Relaxed structures from a DFT study of these cases:
- In in place of one Al atom in the top plane of the Al-terminated Al3Ti(110) surface
- In in place of one Al atom 1.1 Å below the Al-terminated Al3Ti(110) surface
- In in place of one Al atom 4.0 Å below the Al-terminated Al3Ti(110) surface
- In in place of one Al atom 5.4 Å below the Al-terminated Al3Ti(110) surface

They can include metastable forms, forms that only their symmetry keeps from distorting, and reference structures, such as a clean host or a free molecule. Many lattices were held, and may come from another functional. Learned potentials proposed many of the starting structures, and made any amorphous part.

A slab (41 Al, 1 In and 12 Ti atoms), relaxed in rev-vdW-DF2 with the first 18 atoms held:
54
Lattice="9.1961 0 0 -4.0263 7.6053 0 0 0 24.3" pbc="T T F"
Al 4.598 0 5.5
Al 6.992 1.268 5.5
Al 0.191 2.535 5.5
Al 2.585 3.803 5.5
Al 4.979 5.07 5.5
Al -1.823 6.338 5.5
Ti 0 0 6.854
Al 2.394 1.268 6.854
Ti 4.789 2.535 6.854
Al -2.013 3.803 6.854
Ti 0.381 5.07 6.854
Al 2.776 6.338 6.854
Al 4.598 0 8.209
Al 6.992 1.268 8.209
Al 0.191 2.535 8.209
Al 2.585 3.803 8.209
Al 4.979 5.07 8.209
Al -1.823 6.338 8.209
Al -0.001 0.001 9.565
Ti 2.394 1.267 9.631
Al 4.79 2.533 9.565
Ti -2.012 3.802 9.636
Al 0.381 5.07 9.564
Ti 2.775 6.338 9.636
Al 6.992 1.266 10.944
Al 0.191 2.534 10.933
Al 2.585 3.802 10.933
Al 4.979 5.069 10.933
Al -1.823 6.336 10.933
Al 0.571 7.604 10.933
Ti 9.193 -0.001 12.265
Al 2.394 1.265 12.319
Ti 4.79 2.532 12.265
Al 7.183 3.799 12.328
Ti 0.38 5.068 12.265
Al 2.775 6.337 12.328
Al 0.185 2.533 13.637
Al 2.58 3.799 13.635
Al 4.978 5.067 13.633
Al -1.82 6.335 13.635
Al 0.575 7.601 13.638
Al 6.991 1.265 13.678
Ti 2.392 1.264 15.028
Ti -2.012 3.819 15.041
Ti 2.77 6.314 15.041
Al 4.77 2.54 15.149
Al -4.012 7.592 15.149
Al 0.379 5.066 15.186
Al 0.242 2.543 16.282
Al 2.597 3.798 16.287
Al 4.976 5.065 16.287
Al -1.84 6.332 16.287
Al 0.513 7.588 16.283
In 6.989 1.261 16.586

A slab (41 Al, 1 In and 12 Ti atoms), relaxed in rev-vdW-DF2 with the first 18 atoms held:
54
Lattice="9.1961 0 0 -4.0263 7.6053 0 0 0 24.3" pbc="T T F"
Al 4.598 0 5.5
Al 6.992 1.268 5.5
Al 0.191 2.535 5.5
Al 2.585 3.803 5.5
Al 4.979 5.07 5.5
Al -1.823 6.338 5.5
Ti 0 0 6.854
Al 2.394 1.268 6.854
Ti 4.789 2.535 6.854
Al -2.013 3.803 6.854
Ti 0.381 5.07 6.854
Al 2.776 6.338 6.854
Al 4.598 0 8.209
Al 6.992 1.268 8.209
Al 0.191 2.535 8.209
Al 2.585 3.803 8.209
Al 4.979 5.07 8.209
Al -1.823 6.338 8.209
Al 0 0 9.56
Ti 2.394 1.267 9.629
Al 4.789 2.535 9.56
Ti -2.013 3.802 9.641
Al 0.381 5.07 9.565
Ti 2.775 6.338 9.641
Al 6.992 1.267 10.936
Al 0.19 2.537 10.934
Al 2.584 3.804 10.934
Al 4.979 5.07 10.936
Al -1.822 6.336 10.934
Al 0.572 7.603 10.934
Al 2.394 1.266 12.309
Ti 4.793 2.537 12.254
Al -2.006 3.806 12.341
Ti 0.381 5.07 12.274
Al 2.768 6.334 12.341
Ti 5.165 7.603 12.254
Al 4.599 0.013 13.637
Al 6.992 1.267 13.641
Al 0.189 2.522 13.637
Al 2.596 3.796 13.637
Al 4.979 5.07 13.641
Al -1.835 6.344 13.637
Ti 2.394 1.267 15.014
Al 4.804 2.543 15.127
Ti 7.158 3.789 15.053
Ti 2.799 6.35 15.053
Al 5.153 7.596 15.127
In 0.381 5.07 15.473
Al 4.569 0.117 16.319
Al 6.991 1.267 16.29
Al 0.218 2.417 16.319
Al 2.665 3.713 16.319
Al 4.978 5.07 16.29
Al -1.905 6.427 16.319

A slab (41 Al, 1 In and 12 Ti atoms), relaxed in rev-vdW-DF2 with the first 18 atoms held:
54
Lattice="9.1961 0 0 -4.0263 7.6053 0 0 0 24.3" pbc="T T F"
Al 4.598 0 5.5
Al 6.992 1.268 5.5
Al 0.191 2.535 5.5
Al 2.585 3.803 5.5
Al 4.979 5.07 5.5
Al -1.823 6.338 5.5
Ti 0 0 6.854
Al 2.394 1.268 6.854
Ti 4.789 2.535 6.854
Al -2.013 3.803 6.854
Ti 0.381 5.07 6.854
Al 2.776 6.338 6.854
Al 4.598 0 8.209
Al 6.992 1.268 8.209
Al 0.191 2.535 8.209
Al 2.585 3.803 8.209
Al 4.979 5.07 8.209
Al -1.823 6.338 8.209
Ti 2.419 1.253 9.637
Al 4.789 2.534 9.572
Ti 7.158 3.818 9.637
Al 0.369 5.121 9.565
Ti 2.776 6.338 9.648
Al 5.183 7.554 9.565
Al 6.94 1.239 10.948
Al 2.637 3.831 10.947
In 0.191 2.535 10.977
Al 4.989 5.075 10.953
Al -1.823 6.338 10.957
Al 0.561 7.601 10.953
Ti 4.788 2.535 12.284
Ti 0.384 5.1 12.31
Ti 5.167 7.576 12.31
Al 2.428 1.229 12.371
Al 7.15 3.841 12.371
Al 2.775 6.338 12.352
Al 4.609 0 13.676
Al 6.998 1.276 13.66
Al 0.19 2.536 13.75
Al 2.578 3.795 13.66
Al 4.968 5.071 13.675
Al -1.823 6.338 13.684
Ti 2.392 1.266 15.085
Ti -2.014 3.804 15.086
Ti 2.774 6.338 15.07
Al 9.194 0 15.229
Al 4.787 2.535 15.216
Al 0.38 5.07 15.229
Al 4.596 0.003 16.328
Al 6.99 1.265 16.321
Al 2.583 3.805 16.321
Al 4.977 5.068 16.327
Al -1.825 6.338 16.334
Al 0.189 2.535 16.375
